Relaxed crystal structures

Na2CaMn3Si6O18 (P1), relaxed in r2SCAN+U:
{"group": "P1", "cell": {"a": 6.539, "b": 7.15, "c": 7.474, "alpha": 80.23, "beta": 86.46, "gamma": 89.13}, "sites": [["Na", "1a", 0, 0, 0], ["Na", "1a", 0.2502, 0.4748, 0.1618], ["Ca", "1a", 0.4797, 0.1397, 0.4351], ["Mn", "1a", 0.4959, 0.6605, 0.4257], ["Mn", "1a", 0.7582, 0.7927, 0.742], ["Mn", "1a", 0.7741, 0.3038, 0.7316], ["Si", "1a", 0.2659, 0.7628, 0.7819], ["Si", "1a", 0.2804, 0.3282, 0.8098], ["Si", "1a", 0.481, 0.9922, 0.0325], ["Si", "1a", 0.7679, 0.4743, 0.1232], ["Si", "1a", 0.9655, 0.146, 0.3696], ["Si", "1a", 0.982, 0.7042, 0.3653], ["O", "1a", 0.056, 0.2618, 0.7713], ["O", "1a", 0.0537, 0.8505, 0.7233], ["O", "1a", 0.1777, 0.2353, 0.3837], ["O", "1a", 0.2054, 0.6296, 0.4193], ["O", "1a", 0.2562, 0.538, 0.8603], ["O", "1a", 0.3285, 0.8409, 0.9654], ["O", "1a", 0.3467, 0.1935, 1.0014], ["O", "1a", 0.458, 0.8088, 0.6271], ["O", "1a", 0.4795, 0.3297, 0.6666], ["O", "1a", 0.5173, 0.9241, 0.2429], ["O", "1a", 0.5614, 0.4923, 0.252], ["O", "1a", 0.6839, 0.0158, 0.8968], ["O", "1a", 0.7398, 0.4988, 0.9048], ["O", "1a", 0.7854, 0.6339, 0.5075], ["O", "1a", 0.7983, 0.1538, 0.5385], ["O", "1a", 0.857, 0.2601, 0.1848], ["O", "1a", 0.9326, 0.6306, 0.1705], ["O", "1a", 0.9765, 0.9336, 0.315]]}

MnB4O7 (Cmcm), relaxed in r2SCAN+U:
{"group": "Cmcm", "cell": {"a": 10.888, "b": 6.65, "c": 5.191}, "sites": [["Mn", "4c", 0, 0.7777, 0.25], ["B", "8e", 0.293, 0, 0], ["B", "8g", 0.1194, 0.2034, 0.25], ["O", "4c", 0, 0.0985, 0.25], ["O", "8g", 0.2156, 0.0263, 0.25], ["O", "16h", 0.1331, 0.3223, 0.0234]]}

MnB4O7 (Pmn21), relaxed in r2SCAN+U:
{"group": "Pmn2_1", "cell": {"a": 10.612, "b": 4.362, "c": 4.175}, "sites": [["Mn", "2a", 0, 0.3519, 0.03], ["B", "4b", 0.3792, 0.1695, 0.9526], ["B", "4b", 0.2489, 0.6748, 0.9268], ["O", "2a", 0, 0.7243, 0.3399], ["O", "4b", 0.3618, 0.85, 0.8664], ["O", "4b", 0.3668, 0.2283, 0.2903], ["O", "4b", 0.224, 0.6387, 0.2854]]}

MnAlB3O7 (Cmme), relaxed in r2SCAN+U:
{"group": "Cmme", "cell": {"a": 7.847, "b": 11.647, "c": 4.335}, "sites": [["Mn", "4e", 0.25, 0.25, 0], ["Al", "4c", 0, 0, 0], ["B", "4b", 0.25, 0, 0.5], ["B", "8m", 0, 0.1377, 0.4531], ["O", "4g", 0, 0.25, 0.3132], ["O", "8m", 0, 0.1337, 0.7741], ["O", "16o", 0.1475, 0.0734, 0.2972]]}

MnAlB3O7 (C2/m), relaxed in r2SCAN+U:
{"group": "C2/m", "cell": {"a": 7.894, "b": 11.521, "c": 4.357, "beta": 90.66}, "sites": [["Mn", "2a", 0, 0, 0], ["Mn", "2b", 0, 0.5, 0], ["Al", "4e", 0.25, 0.25, 0], ["B", "4h", 0, 0.2705, 0.5], ["B", "8j", 0.7735, 0.1119, 0.4606], ["O", "4i", 0.8122, 0, 0.3358], ["O", "8j", 0.7704, 0.1169, 0.7801], ["O", "8j", 0.896, 0.1948, 0.3061], ["O", "8j", 0.6051, 0.1554, 0.2978]]}

MnSi2B2O8 (P-3), relaxed in r2SCAN+U:
{"group": "P-3", "cell": {"a": 4.683, "c": 6.843}, "sites": [["Mn", "1a", 0, 0, 0], ["Si", "2d", "1/3", "2/3", 0.2885], ["B", "2d", "1/3", "2/3", 0.7247], ["O", "2d", "1/3", "2/3", 0.5181], ["O", "6g", 0.3912, 0.3742, 0.1987]]}

MnSi2B2O8 (P-3c1), relaxed in r2SCAN+U:
{"group": "P-3c1", "cell": {"a": 4.663, "c": 13.927}, "sites": [["Mn", "2a", 0, 0, 0.25], ["Si", "4d", "1/3", "2/3", 0.8962], ["B", "4d", "1/3", "2/3", 0.1106], ["O", "4d", "1/3", "2/3", 0.009], ["O", "12g", 0.3893, 0.3723, 0.8517]]}

MnSi2B2O8 (Pnma), relaxed in r2SCAN+U:
{"group": "Pnma", "cell": {"a": 8.055, "b": 7.736, "c": 8.366}, "sites": [["Mn", "4c", 0.3985, 0.25, 0.0745], ["B", "8d", 0.2589, 0.4187, 0.4175], ["Si", "8d", 0.0394, 0.9403, 0.2029], ["O", "8d", 0.1717, 0.9829, 0.0657], ["O", "8d", 0.1286, 0.9496, 0.3782], ["O", "8d", 0.3905, 0.082, 0.293], ["O", "4c", 0.5405, 0.25, 0.6837], ["O", "4c", 0.1764, 0.25, 0.4236]]}

MnSi2B2O8 (P-31c), relaxed in r2SCAN+U:
{"group": "P-31c", "cell": {"a": 4.68, "c": 13.703}, "sites": [["Mn", "2a", 0, 0, 0.25], ["Si", "4f", "1/3", "2/3", 0.8948], ["B", "4f", "1/3", "2/3", 0.1127], ["O", "4f", "1/3", "2/3", 0.0094], ["O", "12i", 0.3909, 0.3744, 0.8494]]}

MnSi2B2O8 (P-1), relaxed in r2SCAN+U:
{"group": "P-1", "cell": {"a": 6.563, "b": 6.848, "c": 7.151, "alpha": 116.35, "beta": 98.33, "gamma": 108.09}, "sites": [["Mn", "2i", 0.1004, 0.305, 0.2379], ["Si", "2i", 0.2328, 0.8315, 0.2177], ["Si", "2i", 0.3615, 0.5403, 0.8032], ["B", "2i", 0.2154, 0.145, 0.8396], ["B", "2i", 0.312, 0.7878, 0.5934], ["O", "2i", 0.0174, 0.885, 0.1419], ["O", "2i", 0.1937, 0.6975, 0.3569], ["O", "2i", 0.1997, 0.9027, 0.7401], ["O", "2i", 0.2365, 0.6452, 0.9786], ["O", "2i", 0.2729, 0.554, 0.5861], ["O", "2i", 0.2881, 0.261, 0.7227], ["O", "2i", 0.3636, 0.2987, 0.0829], ["O", "2i", 0.452, 0.0772, 0.343]]}
